Relaxed structures from a DFT study of Al substituting for Ni at the coincidence interface of NiAl(110) with O-terminated α-quartz SiO2(0001)

They can include metastable forms and reference structures, such as a clean host or a free molecule. Learned potentials proposed many of the starting structures, and made any amorphous part.

A slab (Al93Ni91O96Si40, net moment 2.8 μB), relaxed in r2SCAN with the first 54 atoms held:
320
Lattice="8.5906 0 0 0 20.2483 0 0 0 36.5" pbc="T T F"
Si 1.721 12.199 15.049
O 2.204 10.683 15.067
Si 1.805 7.101 15.336
Si 5.924 9.851 15.316
Si 1.688 17.089 15.341
Si 6.051 14.707 15.378
Si 6.151 19.43 15.353
Si 1.35 2.234 15.541
Si 5.831 4.633 15.468
O 5.475 0.411 16.125
O 1.165 8.38 16.137
O 6.087 8.532 16.229
O 5.422 11.062 16.289
O 6.557 13.489 16.318
O 2.344 15.921 16.283
O 1.01 3.581 16.354
O 2.326 6.003 16.386
O 5.229 15.69 16.383
O 0.728 17.831 16.438
O 6.41 18.176 16.367
O 6.87 3.853 16.504
Al 2.36 9.73 16.47
O 1.416 0.973 16.603
O 4.889 5.296 16.65
O 1.46 12.817 16.575
Al 8.49 4.444 17.481
Al 3.287 5 17.531
Al 5.874 12.322 17.498
Al 5.809 16.915 17.548
Al 3.006 16.685 17.829
Al 0.069 16.781 17.811
Al 0.117 0.612 17.944
Al 2.833 0.674 17.907
Al 5.644 0.659 17.853
Al 0.334 8.46 17.875
Al 0.188 12.48 17.932
Al 2.891 12.56 17.924
Ni 1.487 14.754 17.912
Al 5.774 8.43 17.958
Ni 4.417 14.513 18.017
Ni 7.367 14.653 18.017
Al 5.869 4.613 18.116
Ni 4.17 10.477 18.078
Ni 1.561 18.764 18.133
Ni 7.201 18.951 18.122
Ni 7.101 2.482 18.219
Ni 1.925 3.15 18.195
Ni 1.363 6.28 18.234
Ni 4.206 18.799 18.171
Ni 4.3 2.659 18.31
Ni 7.466 6.517 18.319
Ni 7.521 10.481 18.267
Ni 2.962 8.428 18.371
Ni 1.549 10.507 18.466
O 3.619 18.617 6.503
O 4.513 12.818 6.594
O 8.093 16.006 6.605
O 0.291 10.149 6.721
O 0.008 0.393 6.843
O 4.614 2.854 6.846
O 8.557 5.291 6.85
O 4.349 7.269 6.87
O 5.251 11.877 7.677
O 0.922 4.361 7.766
O 5.014 16.924 7.787
O 0.911 19.724 7.816
O 5.273 1.83 7.908
O 0.965 9.304 7.918
Si 7.527 16.323 8.05
Si 3.849 18.122 8.016
O 5.218 6.63 8.07
Si 4.05 12.869 8.143
Si 8.335 10.337 8.232
O 6.293 17.476 8.17
Si 8.287 0.368 8.429
Si 4.067 2.819 8.366
Si 8.296 5.2 8.44
Si 3.971 7.627 8.402
O 2.629 12.287 8.58
O 6.916 9.771 8.678
O 6.962 14.954 8.742
O 2.581 17.402 8.699
O 2.621 2.279 8.757
O 7.056 4.422 9.072
O 2.668 7.04 9.104
O 4.365 9.041 9.066
O 0.115 11.644 9.105
O 4.423 14.099 9.107
O 8.554 17.044 9.09
O 4.404 19.228 9.07
O 7.016 19.919 9.058
O 0.129 1.6 9.385
O 4.447 3.979 9.425
O 0.092 6.423 9.421
Si 5.734 9.573 9.749
Si 1.529 12.128 9.748
Si 5.807 14.618 9.796
Si 1.383 17.335 9.763
Si 5.695 19.638 9.929
Si 1.565 2.074 9.953
Si 5.846 4.386 10.131
Si 1.427 6.998 10.13
O 5.403 10.953 10.513
O 1.347 13.518 10.525
O 1.288 18.725 10.611
O 5.352 0.792 10.682
O 1.101 8.476 10.688
O 5.47 15.913 10.691
O 1.327 3.461 10.762
O 5.669 5.838 10.816
O 6.234 8.461 10.814
O 2.006 10.986 10.79
O 6.307 13.432 10.78
O 1.713 16.149 10.816
O 2.147 0.959 10.963
O 5.999 18.515 11.058
O 6.157 3.274 11.268
O 1.823 5.999 11.356
Si 1.654 9.666 11.636
Si 5.829 12.111 11.555
Si 1.589 14.736 11.551
Si 6.063 7.13 11.69
Si 5.788 17.074 11.747
Si 1.778 19.813 11.689
Si 5.725 1.824 11.849
Si 1.516 4.524 11.953
O 3.014 9.156 12.33
O 2.978 14.537 12.372
O 7.461 6.893 12.469
O 7.064 11.631 12.46
O 4.531 12.422 12.476
O 0.285 14.746 12.535
O 3.07 19.315 12.512
O 7.151 16.767 12.577
O 4.381 2.006 12.743
O 0.517 10.003 12.729
O 4.487 17.105 12.73
O 0.581 20.116 12.73
O 6.929 1.279 12.767
O 0.125 4.592 12.814
O 4.872 7.338 12.763
O 2.749 4.112 12.925
Si 3.886 13.626 13.338
Si 3.948 8.472 13.431
Si 8.174 15.881 13.443
Si 8.122 11.023 13.493
Si 3.876 18.368 13.533
Si 8.121 0.66 13.641
Si 8.047 5.869 13.561
Si 3.683 3.058 13.719
O 0.822 16.733 14.042
O 4.851 9.607 14.132
O 5.102 14.361 14.114
O 5.176 19.107 14.118
O 0.359 12.251 14.18
O 0.23 1.899 14.435
O 0.664 6.548 14.374
O 4.873 3.827 14.5
O 2.901 13.115 14.5
O 6.825 5.526 14.576
O 3.068 7.731 14.57
O 7.354 10.219 14.66
O 7.588 19.859 14.744
O 2.796 2.309 14.84
O 7.402 15.331 14.755
O 2.925 17.975 14.787
Ni 7.177 16.69 19.72
Ni 4.481 12.616 19.765
Ni 7.212 12.613 19.826
Ni 1.524 16.649 19.849
Ni 4.454 16.68 19.778
Ni 7.222 0.535 19.928
Al 0.119 14.62 19.904
Al 2.965 14.636 19.871
Al 5.852 14.645 19.899
Ni 1.516 0.439 19.989
Ni 4.36 0.491 19.992
Al 0.158 2.54 19.962
Ni 7.341 4.529 20.021
Ni 4.299 4.556 20.015
Al 5.814 6.529 20.041
Al 2.988 6.613 20.008
Ni 7.272 8.548 20.001
Al 5.835 10.587 19.982
Ni 1.553 12.592 20.018
Al 0.062 18.699 19.987
Al 5.802 18.743 19.992
Al 5.795 2.544 20.13
Ni 1.556 4.578 20.135
Ni 4.518 8.578 20.128
Al 2.919 18.689 20.058
Al 2.914 2.48 20.177
Al 0.157 6.573 20.218
Al 0.076 10.594 20.238
Al 3.063 10.556 20.168
Ni 1.481 8.595 20.251
Ni 1.547 14.631 21.888
Ni 7.238 14.641 21.924
Ni 4.418 14.659 21.889
Al 0.066 16.653 21.898
Al 2.978 16.655 21.903
Al 5.835 16.673 21.911
Al 0.077 0.473 22.005
Al 2.946 0.459 22.049
Al 5.823 0.475 22.021
Ni 7.28 2.5 22.032
Ni 4.407 6.539 22.048
Al 0.077 12.638 22.008
Al 3.023 12.633 21.99
Al 5.817 12.633 21.952
Ni 1.486 18.677 22.014
Ni 4.405 18.679 21.998
Ni 7.245 18.693 22.013
Ni 1.487 2.497 22.089
Ni 4.389 2.498 22.092
Al 0.105 4.527 22.108
Al 2.965 4.532 22.116
Al 5.827 4.522 22.064
Ni 7.236 6.526 22.101
Ni 1.583 6.561 22.143
Al 3.001 8.569 22.138
Al 5.861 8.56 22.11
Ni 1.577 10.612 22.131
Ni 4.454 10.591 22.118
Ni 7.199 10.621 22.108
Al 0.077 8.573 22.163
Al 0.103 14.641 23.945
Al 2.975 14.647 23.942
Ni 1.535 16.66 23.904
Ni 1.51 0.49 24.05
Ni 1.567 12.616 24.01
Ni 7.215 12.631 24.031
Al 5.816 14.656 23.958
Ni 4.405 16.686 23.973
Ni 7.233 16.668 23.999
Al 0.094 18.695 24.022
Al 2.947 18.698 24.006
Al 5.822 18.693 24.033
Ni 4.405 0.474 24.054
Ni 7.248 0.473 24.053
Al 0.087 2.508 24.099
Al 2.956 2.501 24.095
Al 5.836 2.489 24.098
Ni 1.535 4.533 24.133
Ni 4.414 4.508 24.124
Ni 7.246 4.524 24.13
Al 0.102 6.546 24.143
Al 2.99 6.544 24.143
Al 5.824 6.541 24.134
Ni 4.418 8.561 24.147
Al 0.096 10.607 24.091
Al 2.99 10.595 24.11
Al 5.832 10.602 24.132
Ni 4.419 12.617 24.092
Ni 1.542 8.574 24.171
Ni 7.256 8.571 24.156
Ni 7.282 14.67 25.945
Al 0.177 16.659 25.925
Al 0.095 12.629 25.982
Ni 1.547 14.619 25.965
Ni 4.355 14.684 25.953
Al 2.912 16.673 25.959
Ni 4.33 18.691 26.008
Ni 7.297 18.661 26.027
Al 5.829 0.408 26.105
Al 0.105 0.482 26.056
Al 2.951 0.481 26.05
Ni 1.538 2.508 26.11
Ni 4.399 2.484 26.119
Ni 7.251 2.491 26.116
Al 0.101 4.517 26.145
Al 2.977 4.523 26.14
Ni 1.535 10.601 26.096
Ni 4.406 10.596 26.113
Ni 7.258 10.614 26.1
Al 3 12.62 26.105
Al 5.786 16.666 26.09
Ni 1.533 18.717 26.056
Al 5.824 4.527 26.165
Ni 1.544 6.553 26.166
Ni 4.397 6.559 26.165
Ni 7.261 6.552 26.164
Al 0.104 8.582 26.174
Al 2.977 8.578 26.162
Al 5.833 8.579 26.167
Al 5.777 12.703 26.194
Ni 1.489 12.649 27.912
Ni 7.339 12.628 27.928
Ni 4.184 16.596 27.944
Ni 7.46 16.665 27.853
Ni 1.555 0.467 27.985
Ni 4.347 0.464 28.021
Ni 7.302 0.5 28.02
Ni 5.87 14.762 27.952
Ni 1.491 16.686 28.03
Ni 5.79 18.54 27.964
Ni 1.566 4.505 28.053
Ni 7.247 4.507 28.14
Ni 4.38 8.684 28.09
Al 0.076 14.599 28.052
Al 2.985 14.581 28.074
Al 0.07 18.771 28.102
Al 5.819 2.442 28.16
Al 0.118 2.491 28.221
Al 2.968 2.483 28.237
Ni 4.385 4.538 28.156
Al 0.11 6.473 28.212
Al 5.816 6.644 28.219
Ni 1.537 8.576 28.16
Ni 7.295 8.593 28.158
Al 5.87 10.636 28.159
Al 0.113 10.683 28.176
Al 2.934 10.669 28.173
Al 3.018 18.684 28.165
Al 2.976 6.572 28.279
Al 5.863 16.728 29.569
Al 5.852 19.997 29.697
Al 8.589 16.681 29.95
Al 5.824 4.519 30.005
Al 0.126 8.57 30.026

A slab (Al92Ni92O96Si40, net moment 2 μB), relaxed in r2SCAN with the first 54 atoms held:
320
Lattice="8.5906 0 0 0 20.2483 0 0 0 36.5" pbc="T T F"
Si 1.721 12.199 15.049
O 2.204 10.683 15.067
Si 1.805 7.101 15.336
Si 5.924 9.851 15.316
Si 1.688 17.089 15.341
Si 6.051 14.707 15.378
Si 6.151 19.43 15.353
Si 1.35 2.234 15.541
Si 5.831 4.633 15.468
O 5.475 0.411 16.125
O 1.165 8.38 16.137
O 6.087 8.532 16.229
O 5.422 11.062 16.289
O 6.557 13.489 16.318
O 2.344 15.921 16.283
O 1.01 3.581 16.354
O 2.326 6.003 16.386
O 5.229 15.69 16.383
O 0.728 17.831 16.438
O 6.41 18.176 16.367
O 6.87 3.853 16.504
Al 2.36 9.73 16.47
O 1.416 0.973 16.603
O 4.889 5.296 16.65
O 1.46 12.817 16.575
Al 8.49 4.444 17.481
Al 3.287 5 17.531
Al 5.874 12.322 17.498
Al 5.809 16.915 17.548
Al 3.006 16.685 17.829
Al 0.069 16.781 17.811
Al 0.117 0.612 17.944
Al 2.833 0.674 17.907
Al 5.644 0.659 17.853
Al 0.334 8.46 17.875
Al 0.188 12.48 17.932
Al 2.891 12.56 17.924
Ni 1.487 14.754 17.912
Al 5.774 8.43 17.958
Ni 4.417 14.513 18.017
Ni 7.367 14.653 18.017
Al 5.869 4.613 18.116
Ni 4.17 10.477 18.078
Ni 1.561 18.764 18.133
Ni 7.201 18.951 18.122
Ni 7.101 2.482 18.219
Ni 1.925 3.15 18.195
Ni 1.363 6.28 18.234
Ni 4.206 18.799 18.171
Ni 4.3 2.659 18.31
Ni 7.466 6.517 18.319
Ni 7.521 10.481 18.267
Ni 2.962 8.428 18.371
Ni 1.549 10.507 18.466
O 3.616 18.619 6.504
O 4.514 12.818 6.594
O 8.095 16.001 6.606
O 0.291 10.148 6.721
O 0.01 0.391 6.843
O 4.615 2.853 6.846
O 8.557 5.292 6.85
O 4.348 7.269 6.87
O 5.251 11.877 7.678
O 0.922 4.362 7.765
O 5.014 16.925 7.784
O 0.913 19.724 7.818
O 5.274 1.829 7.909
O 0.965 9.303 7.919
Si 7.527 16.322 8.049
Si 3.85 18.122 8.016
O 5.218 6.63 8.069
Si 4.049 12.87 8.143
Si 8.335 10.337 8.232
O 6.293 17.476 8.168
Si 8.288 0.368 8.429
Si 4.067 2.82 8.366
Si 8.297 5.2 8.44
Si 3.971 7.627 8.402
O 2.628 12.287 8.579
O 6.916 9.771 8.677
O 6.961 14.954 8.742
O 2.582 17.401 8.7
O 2.621 2.28 8.757
O 7.056 4.423 9.072
O 2.669 7.04 9.105
O 4.365 9.041 9.066
O 0.115 11.643 9.105
O 4.423 14.1 9.108
O 8.554 17.044 9.087
O 4.404 19.227 9.07
O 7.016 19.919 9.058
O 0.129 1.601 9.384
O 4.447 3.98 9.425
O 0.093 6.423 9.422
Si 5.734 9.574 9.749
Si 1.528 12.128 9.747
Si 5.807 14.618 9.796
Si 1.383 17.335 9.763
Si 5.696 19.638 9.93
Si 1.565 2.074 9.953
Si 5.846 4.387 10.131
Si 1.427 6.998 10.13
O 5.404 10.953 10.512
O 1.347 13.518 10.525
O 1.287 18.725 10.61
O 5.352 0.792 10.682
O 1.102 8.476 10.688
O 5.47 15.914 10.69
O 1.328 3.46 10.763
O 5.669 5.838 10.816
O 6.234 8.461 10.814
O 2.007 10.986 10.79
O 6.307 13.433 10.78
O 1.711 16.149 10.816
O 2.147 0.958 10.962
O 6 18.516 11.058
O 6.157 3.275 11.268
O 1.823 5.999 11.357
Si 1.655 9.666 11.636
Si 5.829 12.111 11.555
Si 1.588 14.736 11.552
Si 6.063 7.13 11.69
Si 5.788 17.075 11.747
Si 1.777 19.813 11.688
Si 5.725 1.824 11.849
Si 1.515 4.524 11.953
O 3.014 9.156 12.33
O 2.977 14.537 12.372
O 7.461 6.893 12.469
O 7.065 11.631 12.46
O 4.531 12.422 12.476
O 0.285 14.746 12.535
O 3.07 19.315 12.512
O 7.151 16.767 12.577
O 4.381 2.006 12.743
O 0.517 10.003 12.728
O 4.487 17.106 12.73
O 0.58 20.116 12.729
O 6.929 1.28 12.767
O 0.124 4.592 12.814
O 4.872 7.339 12.763
O 2.749 4.113 12.926
Si 3.886 13.626 13.338
Si 3.948 8.472 13.431
Si 8.174 15.881 13.444
Si 8.122 11.023 13.493
Si 3.876 18.369 13.533
Si 8.121 0.66 13.641
Si 8.047 5.869 13.561
Si 3.683 3.058 13.72
O 0.822 16.733 14.042
O 4.851 9.607 14.132
O 5.101 14.361 14.113
O 5.176 19.108 14.118
O 0.359 12.251 14.18
O 0.23 1.899 14.435
O 0.664 6.548 14.374
O 4.874 3.826 14.5
O 2.901 13.115 14.499
O 6.825 5.527 14.576
O 3.068 7.731 14.569
O 7.354 10.218 14.66
O 7.588 19.859 14.744
O 2.796 2.309 14.84
O 7.402 15.331 14.755
O 2.925 17.975 14.787
Ni 7.176 16.691 19.719
Ni 4.481 12.614 19.768
Ni 7.213 12.614 19.827
Ni 1.525 16.65 19.848
Ni 4.454 16.679 19.779
Ni 7.221 0.533 19.927
Al 0.119 14.621 19.903
Al 2.965 14.636 19.872
Al 5.851 14.645 19.901
Ni 1.517 0.437 19.987
Ni 4.359 0.493 19.993
Al 0.157 2.54 19.962
Ni 7.338 4.529 20.027
Ni 4.301 4.555 20.019
Al 5.812 6.528 20.04
Al 2.989 6.612 20.007
Ni 7.273 8.547 19.996
Al 5.837 10.588 19.98
Ni 1.552 12.592 20.019
Al 0.062 18.698 19.987
Al 5.801 18.742 19.992
Al 5.795 2.545 20.13
Ni 1.557 4.577 20.14
Ni 4.518 8.579 20.127
Al 2.919 18.689 20.058
Al 2.914 2.48 20.177
Al 0.156 6.569 20.218
Ni 1.479 8.593 20.245
Al 0.077 10.595 20.237
Al 3.061 10.557 20.168
Ni 1.545 14.635 21.886
Ni 7.24 14.643 21.923
Ni 4.417 14.657 21.896
Al 0.066 16.654 21.898
Al 2.978 16.655 21.904
Al 5.835 16.673 21.911
Al 0.078 0.474 22.003
Al 2.945 0.46 22.049
Al 5.823 0.476 22.02
Ni 7.282 2.498 22.03
Al 0.079 12.638 22.012
Al 3.019 12.633 21.992
Al 5.82 12.635 21.954
Ni 1.487 18.678 22.015
Ni 4.405 18.68 21.999
Ni 7.245 18.695 22.013
Ni 1.484 2.496 22.087
Ni 4.389 2.499 22.094
Al 0.104 4.528 22.117
Al 2.964 4.531 22.124
Al 5.829 4.521 22.073
Ni 4.408 6.539 22.053
Ni 7.231 6.524 22.096
Ni 1.588 6.558 22.138
Al 2.998 8.569 22.13
Al 5.865 8.561 22.103
Ni 1.572 10.608 22.133
Ni 4.456 10.596 22.108
Ni 7.202 10.621 22.108
Al 0.077 8.571 22.155
Al 0.104 14.641 23.947
Al 2.97 14.646 23.944
Ni 1.535 16.662 23.904
Ni 1.508 0.492 24.047
Ni 7.249 0.472 24.047
Ni 1.563 12.61 24.022
Ni 7.218 12.628 24.041
Al 5.819 14.656 23.961
Ni 4.405 16.685 23.976
Ni 7.234 16.669 23.999
Al 0.094 18.696 24.022
Al 2.946 18.699 24.007
Al 5.822 18.693 24.032
Ni 4.406 0.474 24.05
Al 0.086 2.514 24.103
Al 2.952 2.503 24.095
Al 5.841 2.491 24.099
Ni 4.416 4.504 24.134
Al 2.997 6.545 24.146
Al 5.82 6.541 24.139
Al 0.101 6.551 24.128
Ni 4.42 8.567 24.126
Ni 7.261 8.573 24.148
Al 0.095 10.603 24.095
Al 2.988 10.598 24.104
Al 5.836 10.606 24.125
Ni 4.419 12.621 24.089
Ni 1.528 4.544 24.154
Ni 7.252 4.533 24.159
Ni 1.538 8.578 24.16
Ni 7.285 14.67 25.95
Al 0.177 16.659 25.926
Al 2.95 0.48 26.047
Al 0.095 12.628 25.99
Ni 1.546 14.619 25.97
Ni 4.352 14.683 25.952
Al 2.912 16.674 25.96
Ni 4.333 18.693 26.006
Ni 7.295 18.659 26.026
Al 5.831 0.411 26.099
Al 0.102 0.482 26.055
Ni 1.532 2.505 26.105
Ni 4.4 2.478 26.113
Ni 7.255 2.495 26.116
Al 2.975 4.517 26.148
Ni 1.567 6.563 26.127
Ni 7.243 6.556 26.135
Al 2.991 8.586 26.135
Al 5.819 8.584 26.138
Ni 1.528 10.596 26.1
Ni 4.408 10.612 26.088
Ni 7.263 10.612 26.102
Al 2.997 12.619 26.109
Al 5.785 16.663 26.092
Ni 1.532 18.717 26.057
Al 0.106 4.548 26.186
Al 5.819 4.524 26.182
Ni 4.399 6.555 26.2
Al 0.102 8.551 26.181
Al 5.779 12.707 26.203
Ni 1.482 12.641 27.923
Ni 7.35 12.616 27.94
Ni 4.182 16.592 27.947
Ni 7.459 16.663 27.854
Ni 1.557 0.464 27.983
Ni 4.352 0.475 28.018
Ni 7.292 0.496 28.017
Ni 5.869 14.758 27.954
Ni 1.492 16.684 28.031
Ni 5.787 18.538 27.964
Ni 1.571 4.481 28.069
Ni 0.118 6.472 28.104
Ni 1.573 8.636 28.087
Ni 4.386 8.666 28.071
Ni 7.242 8.654 28.087
Al 0.075 14.596 28.059
Al 2.985 14.576 28.075
Al 0.068 18.77 28.101
Al 0.119 2.476 28.22
Al 2.967 2.487 28.233
Al 5.819 2.458 28.162
Ni 7.253 4.487 28.154
Ni 4.364 4.573 28.166
Al 5.904 6.65 28.224
Al 0.115 10.657 28.215
Al 2.956 10.678 28.161
Al 5.845 10.652 28.152
Al 3.023 18.685 28.162
Al 2.879 6.585 28.27
Al 5.863 16.726 29.57
Al 5.846 19.992 29.698
Al 0.102 7.997 29.789
Al 5.826 4.547 29.997
Al 8.588 16.682 29.951

A slab (Al93Ni91O96Si40, net moment 1.6 μB), relaxed in r2SCAN with the first 54 atoms held:
320
Lattice="8.5906 0 0 0 20.2483 0 0 0 36.5" pbc="T T F"
Si 1.721 12.199 15.049
O 2.204 10.683 15.067
Si 1.805 7.101 15.336
Si 5.924 9.851 15.316
Si 1.688 17.089 15.341
Si 6.051 14.707 15.378
Si 6.151 19.43 15.353
Si 1.35 2.234 15.541
Si 5.831 4.633 15.468
O 5.475 0.411 16.125
O 1.165 8.38 16.137
O 6.087 8.532 16.229
O 5.422 11.062 16.289
O 6.557 13.489 16.318
O 2.344 15.921 16.283
O 1.01 3.581 16.354
O 2.326 6.003 16.386
O 5.229 15.69 16.383
O 0.728 17.831 16.438
O 6.41 18.176 16.367
O 6.87 3.853 16.504
Al 2.36 9.73 16.47
O 1.416 0.973 16.603
O 4.889 5.296 16.65
O 1.46 12.817 16.575
Al 8.49 4.444 17.481
Al 3.287 5 17.531
Al 5.874 12.322 17.498
Al 5.809 16.915 17.548
Al 3.006 16.685 17.829
Al 0.069 16.781 17.811
Al 0.117 0.612 17.944
Al 2.833 0.674 17.907
Al 5.644 0.659 17.853
Al 0.334 8.46 17.875
Al 0.188 12.48 17.932
Al 2.891 12.56 17.924
Ni 1.487 14.754 17.912
Al 5.774 8.43 17.958
Ni 4.417 14.513 18.017
Ni 7.367 14.653 18.017
Al 5.869 4.613 18.116
Ni 4.17 10.477 18.078
Ni 1.561 18.764 18.133
Ni 7.201 18.951 18.122
Ni 7.101 2.482 18.219
Ni 1.925 3.15 18.195
Ni 1.363 6.28 18.234
Ni 4.206 18.799 18.171
Ni 4.3 2.659 18.31
Ni 7.466 6.517 18.319
Ni 7.521 10.481 18.267
Ni 2.962 8.428 18.371
Ni 1.549 10.507 18.466
O 3.619 18.618 6.502
O 4.516 12.816 6.595
O 8.093 16.005 6.605
O 0.291 10.149 6.721
O 0.008 0.392 6.843
O 4.614 2.853 6.846
O 8.556 5.292 6.849
O 4.352 7.267 6.871
O 5.253 11.876 7.68
O 0.922 4.362 7.764
O 5.014 16.925 7.785
O 0.912 19.724 7.816
O 5.273 1.829 7.908
O 0.965 9.304 7.919
Si 7.527 16.323 8.049
Si 3.85 18.122 8.015
O 5.218 6.629 8.072
Si 4.051 12.869 8.143
Si 8.336 10.338 8.232
O 6.293 17.476 8.169
Si 8.288 0.368 8.429
Si 4.067 2.819 8.366
Si 8.296 5.2 8.44
Si 3.972 7.627 8.402
O 2.629 12.288 8.579
O 6.917 9.772 8.678
O 6.962 14.955 8.742
O 2.582 17.401 8.699
O 2.621 2.279 8.757
O 7.057 4.422 9.072
O 2.668 7.041 9.103
O 4.366 9.041 9.065
O 0.116 11.644 9.105
O 4.423 14.101 9.106
O 8.554 17.044 9.088
O 4.404 19.229 9.069
O 7.017 19.919 9.059
O 0.129 1.6 9.384
O 4.448 3.979 9.424
O 0.092 6.423 9.421
Si 5.735 9.574 9.749
Si 1.529 12.128 9.747
Si 5.808 14.618 9.795
Si 1.383 17.335 9.763
Si 5.695 19.638 9.929
Si 1.565 2.074 9.952
Si 5.846 4.386 10.131
Si 1.427 6.998 10.129
O 5.403 10.953 10.513
O 1.348 13.518 10.525
O 1.288 18.725 10.61
O 5.352 0.792 10.682
O 1.101 8.476 10.689
O 5.47 15.913 10.691
O 1.327 3.46 10.762
O 5.669 5.838 10.816
O 6.234 8.461 10.813
O 2.006 10.986 10.79
O 6.307 13.432 10.779
O 1.712 16.15 10.815
O 2.147 0.959 10.963
O 5.999 18.515 11.058
O 6.157 3.274 11.268
O 1.824 5.998 11.355
Si 1.654 9.666 11.635
Si 5.829 12.111 11.555
Si 1.588 14.737 11.551
Si 6.063 7.13 11.69
Si 5.788 17.074 11.747
Si 1.778 19.813 11.689
Si 5.725 1.824 11.849
Si 1.516 4.524 11.953
O 3.014 9.156 12.33
O 2.977 14.538 12.372
O 7.461 6.893 12.469
O 7.064 11.631 12.46
O 4.531 12.422 12.475
O 0.285 14.747 12.534
O 3.07 19.315 12.512
O 7.15 16.768 12.577
O 4.381 2.006 12.743
O 0.517 10.004 12.728
O 4.487 17.105 12.73
O 0.581 20.116 12.729
O 6.929 1.279 12.767
O 0.125 4.593 12.814
O 4.872 7.339 12.763
O 2.749 4.113 12.925
Si 3.886 13.626 13.338
Si 3.948 8.473 13.431
Si 8.173 15.882 13.443
Si 8.121 11.024 13.493
Si 3.876 18.369 13.533
Si 8.121 0.66 13.641
Si 8.047 5.869 13.561
Si 3.683 3.058 13.719
O 0.822 16.733 14.042
O 4.851 9.607 14.132
O 5.101 14.361 14.114
O 5.176 19.107 14.118
O 0.358 12.251 14.18
O 0.23 1.899 14.435
O 0.664 6.548 14.374
O 4.873 3.827 14.499
O 2.901 13.115 14.5
O 6.825 5.526 14.576
O 3.068 7.731 14.569
O 7.354 10.218 14.66
O 7.588 19.859 14.744
O 2.796 2.309 14.84
O 7.401 15.331 14.755
O 2.925 17.975 14.787
Ni 7.177 16.689 19.724
Ni 4.481 12.615 19.768
Ni 7.212 12.616 19.826
Ni 4.452 16.676 19.782
Ni 7.222 0.532 19.924
Al 0.159 2.538 19.95
Al 0.12 14.62 19.905
Al 2.964 14.636 19.875
Al 5.851 14.645 19.905
Ni 1.526 16.648 19.852
Ni 1.515 0.432 19.985
Ni 4.361 0.49 19.995
Ni 7.346 4.53 20.012
Ni 4.297 4.554 20.009
Al 5.811 6.528 20.038
Al 2.989 6.613 20.006
Ni 7.271 8.547 20.007
Al 5.836 10.588 19.983
Ni 1.554 12.589 20.02
Al 0.062 18.694 19.993
Al 5.801 18.739 19.998
Al 5.796 2.544 20.123
Ni 1.555 4.579 20.128
Ni 4.518 8.578 20.135
Al 2.92 18.684 20.063
Al 2.913 2.474 20.166
Al 0.159 6.575 20.215
Al 0.076 10.596 20.238
Al 3.062 10.557 20.169
Ni 1.482 8.597 20.251
Ni 1.546 14.63 21.892
Ni 7.247 14.644 21.927
Ni 4.411 14.658 21.901
Al 0.078 16.652 21.913
Al 2.968 16.654 21.921
Al 5.832 16.672 21.918
Al 0.082 0.463 22.001
Al 2.938 0.454 22.046
Al 5.825 0.471 22.019
Ni 7.29 2.492 22.008
Al 0.081 12.638 22.015
Al 3.019 12.632 21.997
Al 5.821 12.634 21.955
Ni 1.491 18.675 22.03
Ni 4.399 18.681 22.017
Ni 7.247 18.688 22.026
Ni 1.48 2.489 22.06
Ni 4.383 2.499 22.07
Al 0.11 4.529 22.101
Al 2.953 4.532 22.105
Al 5.833 4.521 22.052
Ni 4.406 6.533 22.053
Ni 7.236 6.524 22.091
Ni 1.587 6.563 22.139
Al 3.001 8.57 22.139
Al 5.864 8.56 22.114
Ni 1.572 10.608 22.136
Ni 4.457 10.594 22.113
Ni 7.203 10.619 22.109
Al 0.077 8.574 22.161
Ni 4.384 0.479 24.032
Ni 7.267 0.467 24.042
Ni 1.562 12.612 24.033
Ni 7.226 12.626 24.036
Al 0.113 14.646 23.965
Al 2.958 14.651 23.959
Al 5.821 14.653 23.952
Ni 1.538 16.671 23.961
Ni 4.387 16.684 23.983
Ni 7.25 16.666 23.998
Al 0.094 18.691 24.039
Al 2.955 18.695 24.039
Al 5.816 18.695 24.039
Ni 1.51 0.473 24.068
Al 0.109 2.51 24.066
Al 2.924 2.501 24.054
Al 5.842 2.499 24.06
Ni 4.397 4.51 24.084
Ni 7.27 4.538 24.119
Al 5.822 6.54 24.129
Al 0.099 6.556 24.131
Al 2.997 6.551 24.149
Ni 4.422 8.565 24.147
Al 0.096 10.603 24.102
Al 2.989 10.599 24.109
Al 5.839 10.607 24.132
Ni 4.416 12.621 24.087
Ni 1.528 4.557 24.154
Ni 1.537 8.579 24.165
Ni 7.263 8.571 24.167
Ni 4.355 14.683 25.934
Ni 7.279 14.672 25.945
Al 5.822 0.458 26.044
Ni 4.325 2.489 26.006
Ni 7.32 2.508 26.023
Al 0.102 12.634 26.002
Ni 1.546 14.649 26.017
Al 5.795 16.645 26.034
Al 0.141 16.676 25.99
Al 2.941 16.684 26.048
Ni 7.253 18.694 26.045
Al 0.091 0.479 26.092
Al 2.961 0.466 26.077
Ni 1.536 2.502 26.108
Al 2.979 4.531 26.148
Al 5.815 4.545 26.105
Ni 1.563 6.564 26.131
Ni 7.236 6.561 26.143
Al 2.99 8.586 26.145
Ni 1.534 10.597 26.102
Ni 4.403 10.606 26.099
Ni 7.273 10.604 26.117
Al 2.997 12.629 26.123
Ni 1.529 18.709 26.076
Ni 4.385 18.691 26.076
Al 0.102 4.557 26.193
Ni 4.406 6.566 26.204
Al 0.106 8.549 26.197
Al 5.822 8.585 26.155
Al 5.79 12.678 26.183
Al 5.812 2.505 27.829
Ni 1.486 12.664 27.939
Ni 5.833 14.586 27.914
Ni 7.302 16.725 27.911
Ni 1.562 0.494 28.005
Ni 7.355 12.587 27.95
Ni 4.393 16.656 28.024
Ni 4.4 0.457 28.069
Ni 7.206 0.47 28.065
Ni 1.575 4.473 28.076
Ni 7.196 4.503 28.125
Ni 4.409 4.594 28.142
Ni 0.115 6.465 28.111
Ni 1.583 8.634 28.096
Ni 7.232 8.631 28.105
Ni 4.396 8.652 28.087
Al 0.022 14.608 28.071
Al 3.042 14.622 28.078
Ni 1.458 16.661 28.078
Al 0.103 18.769 28.123
Al 0.072 2.485 28.213
Al 3.011 2.503 28.233
Al 0.131 10.647 28.224
Al 5.846 10.645 28.165
Al 2.959 10.679 28.168
Al 2.957 18.674 28.18
Al 5.813 18.687 28.158
Al 2.884 6.575 28.27
Al 5.905 6.601 28.29
Al 5.962 16.037 29.743
Al 0.119 7.991 29.796
Al 5.789 1.053 29.971
Al 5.777 3.894 30.011
Al 8.562 16.641 29.982
